Relaxed structures from a DFT study of gaseous Cu(acac)(PF3); name: (acetylacetonato)(trifluorophosphine)copper

They can include metastable forms and fragments. An ion may have rearranged or come apart. Learned potentials proposed many of the starting structures.

The neutral form of Cu(acac)(PF3) (5 C, 1 Cu, 3 F, 7 H, 2 O and 1 P atoms, singlet), relaxed in ωB97X-D3(BJ):
19
pbc="F F F"
Cu -1.085 -0.869 -1.014
C 1.93 -1.338 1.896
C 0.957 -0.685 0.939
O 0.234 -1.491 0.272
C 0.926 0.723 0.859
C 0.088 1.49 0.025
C 0.194 2.999 0.073
O -0.777 1.038 -0.791
H 2.536 -0.61 2.452
H 1.365 -1.963 2.606
H 2.592 -2.009 1.328
H 1.616 1.269 1.502
H 0.951 3.35 0.787
H -0.788 3.416 0.344
H 0.439 3.37 -0.934
F -3.952 -1.733 -1.972
P -2.428 -1.904 -2.253
F -2.382 -3.46 -2.339
F -2.416 -1.593 -3.78

The cation of Cu(acac)(PF3) (5 C, 1 Cu, 3 F, 7 H, 2 O and 1 P atoms, charge +1, doublet), relaxed in ωB97X-D3(BJ):
19
pbc="F F F"
Cu -1.073 -0.806 -1.283
C 1.856 -1.533 1.879
C 0.933 -0.823 0.937
O 0.261 -1.453 0.114
C 0.865 0.646 1.038
C 0.027 1.537 0.217
C 0.12 3.008 0.488
O -0.725 1.102 -0.661
H 2.886 -1.164 1.742
H 1.568 -1.313 2.92
H 1.819 -2.615 1.702
H 1.497 1.119 1.796
H -0.158 3.212 1.535
H -0.543 3.56 -0.189
H 1.16 3.347 0.356
F -3.842 -1.608 -2.587
P -2.317 -1.735 -2.782
F -2.177 -3.257 -2.994
F -2.156 -1.225 -4.228

The anion of Cu(acac)(PF3) (5 C, 1 Cu, 3 F, 7 H, 2 O and 1 P atoms, charge -1, doublet), relaxed in ωB97X-D3(BJ):
19
pbc="F F F"
Cu -1.123 -1.017 -1.078
C 2.165 -1.311 1.741
C 1.089 -0.692 0.858
O 0.407 -1.505 0.185
C 0.947 0.717 0.871
C -0.002 1.444 0.113
C -0.014 2.961 0.247
O -0.855 0.964 -0.675
H 2.738 -0.564 2.309
H 1.689 -2.015 2.441
H 2.852 -1.894 1.107
H 1.622 1.285 1.514
H 0.749 3.337 0.945
H -1.011 3.28 0.591
H 0.148 3.407 -0.747
F -3.635 -1.37 -3.136
P -2.494 -2.194 -2.334
F -3.687 -2.586 -1.157
F -1.585 -2.247 -3.794
